Relaxed structures from a DFT study of these cases:
- H2 adsorbed on a full inhibitor layer of aniline (bound by aniline → C6H6N* + ½ H2; 4.5 per nm²) on bare TiN(100)
- the reaction C6H6N* + H2 → aniline + H* at a full inhibitor layer of aniline (bound by aniline → C6H6N* + ½ H2; 4.5 per nm²) on bare TiN(100)

They can include metastable forms and reference structures, such as a clean host or a free molecule. Learned potentials proposed many of the starting structures, and made any amorphous part.

A slab (C48H50N88Ti80), relaxed in r2SCAN+rVV10 with the first 80 atoms held:
266
Lattice="13.3585 0 0 0 13.3585 0 0 0 27.5" pbc="T T F"
N 0 0 6
N 6.679 0 6
Ti 4.676 0.668 6
Ti 11.355 0.668 6
N 2.672 1.336 6
N 9.351 1.336 6
Ti 0.668 2.004 6
Ti 7.347 2.004 6
N 5.343 2.672 6
N 12.023 2.672 6
Ti 3.34 3.34 6
Ti 10.019 3.34 6
N 1.336 4.008 6
N 8.015 4.008 6
Ti 6.011 4.676 6
Ti 12.691 4.676 6
N 4.008 5.343 6
N 10.687 5.343 6
Ti 2.004 6.011 6
Ti 8.683 6.011 6
N 0 6.679 6
N 6.679 6.679 6
Ti 4.676 7.347 6
Ti 11.355 7.347 6
N 2.672 8.015 6
N 9.351 8.015 6
Ti 0.668 8.683 6
Ti 7.347 8.683 6
N 5.343 9.351 6
N 12.023 9.351 6
Ti 3.34 10.019 6
Ti 10.019 10.019 6
N 1.336 10.687 6
N 8.015 10.687 6
Ti 6.011 11.355 6
Ti 12.691 11.355 6
N 4.008 12.023 6
N 10.687 12.023 6
Ti 2.004 12.691 6
Ti 8.683 12.691 6
Ti 0 0 8.112
Ti 6.679 0 8.112
N 4.676 0.668 8.112
N 11.355 0.668 8.112
Ti 2.672 1.336 8.112
Ti 9.351 1.336 8.112
N 0.668 2.004 8.112
N 7.347 2.004 8.112
Ti 5.343 2.672 8.112
Ti 12.023 2.672 8.112
N 3.34 3.34 8.112
N 10.019 3.34 8.112
Ti 1.336 4.008 8.112
Ti 8.015 4.008 8.112
N 6.011 4.676 8.112
N 12.691 4.676 8.112
Ti 4.008 5.343 8.112
Ti 10.687 5.343 8.112
N 2.004 6.011 8.112
N 8.683 6.011 8.112
Ti 0 6.679 8.112
Ti 6.679 6.679 8.112
N 4.676 7.347 8.112
N 11.355 7.347 8.112
Ti 2.672 8.015 8.112
Ti 9.351 8.015 8.112
N 0.668 8.683 8.112
N 7.347 8.683 8.112
Ti 5.343 9.351 8.112
Ti 12.023 9.351 8.112
N 3.34 10.019 8.112
N 10.019 10.019 8.112
Ti 1.336 10.687 8.112
Ti 8.015 10.687 8.112
N 6.011 11.355 8.112
N 12.691 11.355 8.112
Ti 4.008 12.023 8.112
Ti 10.687 12.023 8.112
N 2.004 12.691 8.112
N 8.683 12.691 8.112
Ti 4.701 0.651 10.22
Ti 11.383 0.662 10.231
N 2.675 1.33 10.238
N 9.358 1.329 10.238
Ti 0.66 2.007 10.24
Ti 7.35 2.005 10.23
N 5.338 2.678 10.241
N 12.017 2.678 10.234
Ti 3.311 3.354 10.222
Ti 10.003 3.351 10.229
Ti 6.054 4.686 10.228
Ti 12.73 4.675 10.24
N 4.006 5.343 10.248
N 10.687 5.342 10.25
Ti 1.959 6.004 10.22
Ti 8.639 6.002 10.222
Ti 4.701 7.329 10.22
Ti 11.38 7.329 10.22
N 2.678 8.008 10.236
N 9.357 8.007 10.238
Ti 0.671 8.685 10.227
Ti 7.349 8.683 10.231
N 5.339 9.357 10.241
N 12.017 9.356 10.24
Ti 3.312 10.033 10.22
Ti 9.99 10.032 10.22
Ti 6.057 11.365 10.229
Ti 12.734 11.363 10.227
N 4.008 12.022 10.247
N 10.687 12.024 10.249
Ti 1.962 12.684 10.22
Ti 8.64 12.682 10.22
N 6.677 0.006 10.258
N 13.356 0.006 10.26
N 1.337 4.001 10.257
N 8.019 4.001 10.254
N 6.677 6.685 10.259
N 13.355 6.683 10.258
N 1.339 10.682 10.253
N 8.018 10.68 10.255
Ti 2.663 1.343 12.224
Ti 9.34 1.34 12.224
Ti 5.352 2.663 12.223
Ti 4.002 5.346 12.237
Ti 10.679 5.347 12.239
Ti 2.666 8.019 12.221
Ti 9.343 8.021 12.224
Ti 5.352 9.342 12.224
Ti 12.031 9.344 12.222
Ti 4.001 12.026 12.237
Ti 10.68 12.023 12.238
N 4.645 0.669 12.325
N 11.327 0.658 12.334
N 0.678 2.003 12.333
N 7.349 2.005 12.329
Ti 12.032 2.657 12.26
N 3.361 3.333 12.336
N 10.032 3.332 12.333
N 6.004 4.679 12.34
N 12.685 4.686 12.348
N 2.015 6.018 12.325
N 8.693 6.016 12.327
N 4.646 7.348 12.326
N 11.324 7.347 12.325
N 0.674 8.686 12.321
N 7.35 8.685 12.33
N 3.363 10.009 12.333
N 10.04 10.009 12.335
N 6.005 11.358 12.341
N 12.685 11.351 12.337
N 2.018 12.693 12.323
N 8.694 12.694 12.324
Ti 1.369 4.009 12.533
Ti 8.046 4 12.537
Ti 6.65 6.668 12.52
Ti 13.329 6.678 12.518
Ti 1.373 10.673 12.532
Ti 8.049 10.681 12.535
Ti 6.649 13.348 12.519
Ti 13.338 13.33 12.51
H 2.893 1.804 14.439
H 12.147 2.094 14.369
N 13.311 0.112 14.49
N 6.582 0.185 14.486
H 9.483 1.738 14.454
H 11.915 2.813 14.456
N 8.092 4.041 14.501
N 1.424 4.062 14.498
N 6.585 6.859 14.489
N 13.273 6.925 14.486
H 2.873 8.428 14.454
H 9.532 8.443 14.458
N 1.439 10.71 14.492
N 8.106 10.73 14.497
H 5.125 4.608 14.615
H 11.743 4.758 14.582
H 11.822 11.241 14.623
H 5.152 11.276 14.621
H 0.579 0.861 14.786
H 7.135 0.994 14.764
H 1.024 4.942 14.82
H 7.702 4.929 14.814
H 0.494 7.718 14.758
H 7.149 7.66 14.77
H 1.04 11.598 14.799
H 7.715 11.618 14.809
C 9.113 2.037 15.434
C 2.472 2.061 15.41
C 2.493 8.725 15.43
C 9.141 8.734 15.432
C 11.841 5.267 15.536
C 1.748 3.261 15.559
C 8.417 3.253 15.573
C 5.196 5.155 15.551
C 5.942 6.35 15.595
C 12.624 6.434 15.593
C 1.783 9.935 15.567
C 8.435 9.945 15.569
C 5.211 11.83 15.554
C 11.882 11.8 15.552
C 5.94 13.035 15.593
C 12.638 12.988 15.593
H 3.337 0.334 16.332
H 9.975 0.315 16.367
H 3.349 7.006 16.371
H 9.996 7.014 16.373
C 9.444 1.246 16.524
C 2.788 1.253 16.494
C 2.818 7.937 16.524
C 9.461 7.943 16.526
H 10.752 3.777 16.619
H 4.134 3.663 16.655
C 4.66 4.607 16.709
C 11.304 4.704 16.685
H 4.171 10.33 16.664
H 10.807 10.325 16.663
C 4.679 11.283 16.713
C 11.331 11.269 16.711
C 6.054 0.331 16.837
C 12.749 0.291 16.832
C 6.069 6.993 16.844
C 12.772 7.056 16.85
H 13.3 1.223 16.879
H 6.584 1.275 16.885
C 1.384 3.623 16.876
C 8.083 3.644 16.889
H 6.611 7.93 16.896
H 13.337 7.979 16.914
C 1.448 10.33 16.881
C 8.09 10.334 16.883
H 0.844 4.551 17.031
H 7.562 4.583 17.038
H 0.919 11.265 17.026
H 7.565 11.272 17.028
C 2.417 1.631 17.779
C 9.107 1.654 17.809
C 2.475 8.346 17.808
C 9.107 8.345 17.808
C 4.819 5.241 17.936
C 11.491 5.311 17.923
C 4.824 11.928 17.937
C 11.477 11.919 17.932
C 1.722 2.827 17.956
C 8.429 2.861 17.977
C 5.523 6.442 17.99
C 12.219 6.498 17.989
C 1.796 9.552 17.972
C 8.427 9.551 17.973
C 5.51 13.14 17.985
C 12.183 13.119 17.978
H 2.667 0.999 18.622
H 9.367 1.036 18.659
H 2.732 7.729 18.659
H 9.359 7.725 18.659
H 4.4 4.8 18.833
H 11.072 4.864 18.816
H 4.408 11.487 18.835
H 11.046 11.491 18.829
H 5.623 0.309 18.925
H 12.296 0.293 18.916
H 5.648 6.961 18.934
H 12.36 7 18.94
H 1.429 3.142 18.952
H 8.159 3.198 18.972
H 1.523 9.892 18.965
H 8.147 9.887 18.965

A slab (C48H50N88Ti80), relaxed in r2SCAN+rVV10 with the first 80 atoms held:
266
Lattice="13.3585 0 0 0 13.3585 0 0 0 27.5" pbc="T T F"
N 0 0 6
N 6.679 0 6
Ti 4.676 0.668 6
Ti 11.355 0.668 6
N 2.672 1.336 6
N 9.351 1.336 6
Ti 0.668 2.004 6
Ti 7.347 2.004 6
N 5.343 2.672 6
N 12.023 2.672 6
Ti 3.34 3.34 6
Ti 10.019 3.34 6
N 1.336 4.008 6
N 8.015 4.008 6
Ti 6.011 4.676 6
Ti 12.691 4.676 6
N 4.008 5.343 6
N 10.687 5.343 6
Ti 2.004 6.011 6
Ti 8.683 6.011 6
N 0 6.679 6
N 6.679 6.679 6
Ti 4.676 7.347 6
Ti 11.355 7.347 6
N 2.672 8.015 6
N 9.351 8.015 6
Ti 0.668 8.683 6
Ti 7.347 8.683 6
N 5.343 9.351 6
N 12.023 9.351 6
Ti 3.34 10.019 6
Ti 10.019 10.019 6
N 1.336 10.687 6
N 8.015 10.687 6
Ti 6.011 11.355 6
Ti 12.691 11.355 6
N 4.008 12.023 6
N 10.687 12.023 6
Ti 2.004 12.691 6
Ti 8.683 12.691 6
Ti 0 0 8.112
Ti 6.679 0 8.112
N 4.676 0.668 8.112
N 11.355 0.668 8.112
Ti 2.672 1.336 8.112
Ti 9.351 1.336 8.112
N 0.668 2.004 8.112
N 7.347 2.004 8.112
Ti 5.343 2.672 8.112
Ti 12.023 2.672 8.112
N 3.34 3.34 8.112
N 10.019 3.34 8.112
Ti 1.336 4.008 8.112
Ti 8.015 4.008 8.112
N 6.011 4.676 8.112
N 12.691 4.676 8.112
Ti 4.008 5.343 8.112
Ti 10.687 5.343 8.112
N 2.004 6.011 8.112
N 8.683 6.011 8.112
Ti 0 6.679 8.112
Ti 6.679 6.679 8.112
N 4.676 7.347 8.112
N 11.355 7.347 8.112
Ti 2.672 8.015 8.112
Ti 9.351 8.015 8.112
N 0.668 8.683 8.112
N 7.347 8.683 8.112
Ti 5.343 9.351 8.112
Ti 12.023 9.351 8.112
N 3.34 10.019 8.112
N 10.019 10.019 8.112
Ti 1.336 10.687 8.112
Ti 8.015 10.687 8.112
N 6.011 11.355 8.112
N 12.691 11.355 8.112
Ti 4.008 12.023 8.112
Ti 10.687 12.023 8.112
N 2.004 12.691 8.112
N 8.683 12.691 8.112
Ti 11.38 0.65 10.22
Ti 4.701 0.653 10.222
N 2.68 1.333 10.238
N 9.357 1.328 10.235
Ti 0.671 1.999 10.226
Ti 7.349 2.007 10.235
N 5.338 2.68 10.246
N 12.019 2.676 10.24
Ti 3.317 3.368 10.231
Ti 9.992 3.353 10.217
Ti 6.048 4.69 10.242
Ti 12.735 4.687 10.227
N 4.008 5.343 10.233
N 10.686 5.343 10.247
Ti 1.968 6.004 10.223
Ti 8.637 6.002 10.223
Ti 4.699 7.318 10.23
Ti 11.375 7.331 10.221
N 2.678 8.011 10.234
N 9.355 8.008 10.238
Ti 0.668 8.683 10.229
Ti 7.348 8.679 10.236
N 5.339 9.355 10.242
N 12.016 9.357 10.241
Ti 3.312 10.034 10.22
Ti 9.989 10.033 10.223
Ti 6.059 11.369 10.228
Ti 12.736 11.366 10.23
N 4.009 12.023 10.248
N 10.687 12.021 10.249
Ti 1.962 12.681 10.219
Ti 8.639 12.682 10.222
N 6.678 0.009 10.261
N 13.357 0.005 10.258
N 1.338 4.001 10.254
N 8.016 4.002 10.258
N 6.676 6.684 10.266
N 13.355 6.686 10.255
N 1.339 10.681 10.255
N 8.017 10.679 10.257
Ti 2.666 1.341 12.222
Ti 9.345 1.34 12.221
Ti 5.351 2.671 12.232
Ti 12.028 2.66 12.222
Ti 10.685 5.344 12.235
Ti 2.657 8.032 12.218
Ti 9.34 8.02 12.226
Ti 5.353 9.339 12.223
Ti 12.032 9.341 12.224
Ti 4.003 12.024 12.236
Ti 10.682 12.024 12.237
N 4.647 0.67 12.329
N 11.327 0.666 12.326
N 0.671 2.002 12.323
N 7.354 2.01 12.335
N 3.354 3.329 12.333
N 10.048 3.326 12.322
N 12.683 4.678 12.347
Ti 3.988 5.36 12.262
N 1.998 6.023 12.298
N 8.696 6.012 12.324
N 11.324 7.347 12.324
N 4.649 7.36 12.326
N 0.67 8.687 12.328
N 7.347 8.68 12.341
N 3.362 10.014 12.331
N 10.04 10.009 12.335
N 6.006 11.359 12.345
N 12.686 11.358 12.345
N 2.018 12.695 12.322
N 8.696 12.694 12.324
N 6.006 4.678 12.371
Ti 1.353 3.991 12.515
Ti 8.066 3.997 12.544
Ti 13.332 6.67 12.516
Ti 1.372 10.682 12.535
Ti 8.05 10.682 12.54
Ti 13.334 13.349 12.522
Ti 6.652 13.351 12.522
Ti 6.656 6.649 12.56
H 3.241 5.351 14.249
H 9.576 1.692 14.416
H 2.902 1.762 14.439
H 3.913 5.695 14.374
H 2.945 8.444 14.432
H 9.549 8.425 14.447
N 6.612 0.198 14.491
N 13.295 0.194 14.491
N 1.426 4.031 14.488
N 8.244 4.045 14.506
N 6.633 6.812 14.534
N 13.281 6.879 14.485
N 1.459 10.704 14.5
N 8.13 10.722 14.502
H 11.886 4.592 14.642
H 5.158 11.307 14.641
H 11.854 11.295 14.626
H 0.494 1.003 14.762
H 7.178 1.001 14.759
H 0.97 4.882 14.812
H 7.918 4.952 14.835
H 0.468 7.697 14.752
H 7.087 7.7 14.751
H 1.055 11.58 14.83
H 7.739 11.607 14.822
H 5.581 4.371 14.892
C 9.237 2.004 15.402
C 2.554 2.077 15.422
C 2.547 8.717 15.409
C 9.182 8.726 15.427
C 8.596 3.248 15.565
C 1.838 3.282 15.562
C 11.964 5.14 15.577
C 12.671 6.358 15.605
C 1.818 9.915 15.561
C 8.483 9.94 15.572
C 11.943 11.831 15.566
C 5.249 11.85 15.578
C 5.995 13.045 15.611
C 12.683 13.029 15.607
C 6.124 6.286 15.709
C 5.577 4.991 15.78
H 10.038 0.236 16.303
H 3.448 7.009 16.342
H 3.427 0.363 16.357
H 10.045 7.003 16.358
C 9.554 1.189 16.479
C 2.901 1.296 16.514
C 2.886 7.923 16.496
C 9.515 7.935 16.517
H 10.992 3.607 16.704
C 11.476 4.574 16.746
H 10.902 10.328 16.673
H 4.198 10.362 16.696
C 4.728 11.304 16.743
C 11.426 11.272 16.727
C 12.799 7.01 16.848
C 6.149 0.327 16.858
C 12.833 0.303 16.859
H 0.022 1.238 16.911
H 6.701 1.26 16.903
C 1.547 3.695 16.881
C 8.336 3.651 16.895
C 6.166 7.04 16.898
H 6.578 8.043 16.869
H 13.314 7.963 16.887
C 1.479 10.288 16.881
C 8.165 10.336 16.89
H 4.648 3.491 16.987
C 5.07 4.49 16.969
H 1.02 4.632 17.031
H 0.94 11.216 17.038
H 7.645 11.276 17.042
H 7.885 4.621 17.067
C 9.259 1.597 17.774
C 2.58 1.712 17.801
C 2.532 8.307 17.784
C 9.186 8.343 17.804
C 8.658 2.839 17.968
C 1.914 2.924 17.971
C 11.631 5.22 17.968
C 12.289 6.447 18.004
C 1.835 9.501 17.962
C 8.517 9.554 17.976
C 4.906 11.939 17.968
C 11.6 11.9 17.956
C 5.616 13.137 18.011
C 12.303 13.102 18.008
C 5.119 5.249 18.134
C 5.682 6.523 18.087
H 9.502 0.956 18.613
H 2.801 7.684 18.627
H 2.85 1.099 18.652
H 9.448 7.724 18.653
H 11.247 4.767 18.874
H 12.411 6.975 18.944
H 4.497 11.501 18.87
H 11.194 11.453 18.856
H 5.759 0.296 18.954
H 12.441 0.255 18.954
H 8.436 3.186 18.971
H 1.665 3.274 18.967
H 5.732 7.132 18.984
H 1.556 9.824 18.959
H 8.257 9.894 18.973
H 4.726 4.851 19.062

A slab (C42H43N87Ti80), relaxed in r2SCAN+rVV10 with the first 80 atoms held:
252
Lattice="13.3585 0 0 0 13.3585 0 0 0 27.5" pbc="T T F"
N 0 0 6
N 6.679 0 6
Ti 4.676 0.668 6
Ti 11.355 0.668 6
N 2.672 1.336 6
N 9.351 1.336 6
Ti 0.668 2.004 6
Ti 7.347 2.004 6
N 5.343 2.672 6
N 12.023 2.672 6
Ti 3.34 3.34 6
Ti 10.019 3.34 6
N 1.336 4.008 6
N 8.015 4.008 6
Ti 6.011 4.676 6
Ti 12.691 4.676 6
N 4.008 5.343 6
N 10.687 5.343 6
Ti 2.004 6.011 6
Ti 8.683 6.011 6
N 0 6.679 6
N 6.679 6.679 6
Ti 4.676 7.347 6
Ti 11.355 7.347 6
N 2.672 8.015 6
N 9.351 8.015 6
Ti 0.668 8.683 6
Ti 7.347 8.683 6
N 5.343 9.351 6
N 12.023 9.351 6
Ti 3.34 10.019 6
Ti 10.019 10.019 6
N 1.336 10.687 6
N 8.015 10.687 6
Ti 6.011 11.355 6
Ti 12.691 11.355 6
N 4.008 12.023 6
N 10.687 12.023 6
Ti 2.004 12.691 6
Ti 8.683 12.691 6
Ti 0 0 8.112
Ti 6.679 0 8.112
N 4.676 0.668 8.112
N 11.355 0.668 8.112
Ti 2.672 1.336 8.112
Ti 9.351 1.336 8.112
N 0.668 2.004 8.112
N 7.347 2.004 8.112
Ti 5.343 2.672 8.112
Ti 12.023 2.672 8.112
N 3.34 3.34 8.112
N 10.019 3.34 8.112
Ti 1.336 4.008 8.112
Ti 8.015 4.008 8.112
N 6.011 4.676 8.112
N 12.691 4.676 8.112
Ti 4.008 5.343 8.112
Ti 10.687 5.343 8.112
N 2.004 6.011 8.112
N 8.683 6.011 8.112
Ti 0 6.679 8.112
Ti 6.679 6.679 8.112
N 4.676 7.347 8.112
N 11.355 7.347 8.112
Ti 2.672 8.015 8.112
Ti 9.351 8.015 8.112
N 0.668 8.683 8.112
N 7.347 8.683 8.112
Ti 5.343 9.351 8.112
Ti 12.023 9.351 8.112
N 3.34 10.019 8.112
N 10.019 10.019 8.112
Ti 1.336 10.687 8.112
Ti 8.015 10.687 8.112
N 6.011 11.355 8.112
N 12.691 11.355 8.112
Ti 4.008 12.023 8.112
Ti 10.687 12.023 8.112
N 2.004 12.691 8.112
N 8.683 12.691 8.112
Ti 4.702 0.645 10.213
Ti 11.376 0.678 10.228
N 2.673 1.332 10.249
Ti 0.634 1.982 10.223
Ti 7.355 2.012 10.228
N 5.346 2.675 10.234
N 12.019 2.677 10.229
Ti 10.026 3.339 10.228
Ti 3.344 3.35 10.236
N 1.337 4 10.244
Ti 6.047 4.694 10.221
Ti 12.696 4.674 10.23
N 4.004 5.345 10.241
N 10.68 5.346 10.248
Ti 1.966 6.032 10.218
Ti 8.646 6.003 10.228
Ti 4.702 7.326 10.225
Ti 11.387 7.331 10.226
N 2.68 8.015 10.237
N 9.358 8.006 10.244
Ti 0.668 8.682 10.23
Ti 7.351 8.684 10.234
N 5.337 9.355 10.245
N 12.017 9.359 10.242
Ti 3.309 10.03 10.229
Ti 9.988 10.027 10.227
Ti 6.052 11.361 10.225
Ti 12.734 11.371 10.232
Ti 1.971 12.68 10.222
Ti 8.649 12.685 10.224
N 6.68 0.007 10.254
N 13.355 0 10.259
N 9.356 1.33 10.253
N 8.024 4.004 10.25
N 6.681 6.687 10.26
N 13.356 6.68 10.253
N 1.337 10.68 10.257
N 8.018 10.682 10.254
N 4.008 12.018 10.254
N 10.688 12.026 10.252
Ti 2.678 1.346 12.232
Ti 5.345 2.666 12.218
Ti 1.343 4.018 12.238
Ti 3.996 5.344 12.243
Ti 10.695 5.346 12.249
Ti 2.66 8.008 12.233
Ti 9.337 8.019 12.237
Ti 5.352 9.344 12.229
Ti 12.031 9.339 12.226
Ti 10.678 12.024 12.239
N 4.65 0.672 12.296
N 11.33 0.66 12.324
Ti 9.339 1.35 12.273
N 0.687 2.007 12.343
N 7.353 2.012 12.307
N 10.034 3.345 12.308
N 6.009 4.676 12.307
N 12.701 4.682 12.328
N 2.012 6.006 12.346
N 8.692 6.018 12.341
N 4.652 7.349 12.335
N 11.336 7.348 12.341
N 0.668 8.673 12.328
N 7.347 8.681 12.343
N 3.357 10.011 12.342
N 10.038 10.015 12.341
N 6.001 11.353 12.33
N 12.682 11.355 12.337
Ti 4.004 12.024 12.257
N 2.024 12.69 12.329
N 8.69 12.698 12.333
Ti 12.041 2.655 12.405
N 3.343 3.336 12.39
Ti 8.044 4.016 12.514
Ti 6.65 6.668 12.514
Ti 1.363 10.673 12.533
Ti 8.039 10.687 12.525
Ti 6.669 13.345 12.477
Ti 13.348 13.335 12.512
Ti 13.339 6.667 12.574
H 12.035 2.667 14.147
H 4.743 4.736 14.253
N 6.466 0.189 14.428
H 9.937 2.037 14.386
H 9.617 8.618 14.449
N 13.293 0.124 14.489
N 8.045 3.936 14.474
H 11.57 4.677 14.515
N 6.56 6.711 14.513
N 13.284 6.766 14.52
H 2.977 8.565 14.453
N 1.315 10.661 14.489
N 8.025 10.772 14.487
H 11.847 11.228 14.618
H 0.346 1.024 14.725
H 6.929 1.047 14.721
H 0.901 11.535 14.809
H 7.609 11.656 14.793
H 7.557 4.727 14.888
H 7.238 7.357 14.915
H 0.601 7.454 14.854
C 9.146 1.873 15.122
H 5.461 11.206 15.121
C 4.811 5.173 15.245
C 5.318 13.351 15.169
C 8.216 2.909 15.365
C 2.48 8.742 15.407
C 9.116 8.801 15.399
H 4.911 2.089 15.454
C 11.652 5.212 15.457
C 5.795 6.153 15.503
C 1.624 9.85 15.545
C 8.319 9.956 15.542
C 11.862 11.809 15.535
C 4.876 12.052 15.466
C 12.56 6.276 15.586
C 12.599 13.011 15.575
C 4.572 1.078 15.669
H 9.981 0.021 15.791
C 9.256 0.797 15.995
H 3.292 3.879 16.003
C 4.046 4.615 16.26
H 3.532 7.147 16.347
H 10.051 7.118 16.325
C 3.806 11.858 16.329
H 10.331 3.85 16.437
C 3.463 0.867 16.474
C 2.865 7.981 16.499
C 9.43 7.99 16.479
C 7.462 2.844 16.554
C 10.99 4.7 16.565
H 10.726 10.363 16.627
H 3.558 10.852 16.633
C 11.247 11.31 16.676
C 12.641 0.346 16.804
H 13.177 1.289 16.849
H 6.762 3.644 16.775
C 1.159 10.137 16.848
C 7.854 10.252 16.843
C 3.081 12.933 16.826
H 2.91 1.718 16.86
C 5.985 6.508 16.859
C 12.737 6.828 16.871
H 0.056 7.662 16.989
H 0.504 10.987 16.991
H 7.243 11.138 16.984
C 8.464 0.722 17.133
H 6.736 7.252 17.099
C 7.584 1.765 17.415
H 2.238 12.768 17.485
C 4.252 4.979 17.584
C 11.189 5.243 17.828
C 2.424 8.3 17.776
C 8.969 8.308 17.753
H 8.558 13.235 17.804
C 5.242 5.922 17.868
C 1.568 9.389 17.937
C 8.182 9.447 17.92
C 11.317 11.998 17.881
C 12.01 13.207 17.929
C 12.068 6.316 17.968
H 6.972 1.734 18.309
H 3.659 4.54 18.377
H 2.738 7.706 18.625
H 9.224 7.676 18.594
H 10.673 4.832 18.688
H 10.834 11.6 18.765
H 12.057 0.412 18.854
H 5.427 6.218 18.894
H 12.234 6.764 18.942
H 1.207 9.657 18.924
H 7.814 9.71 18.906
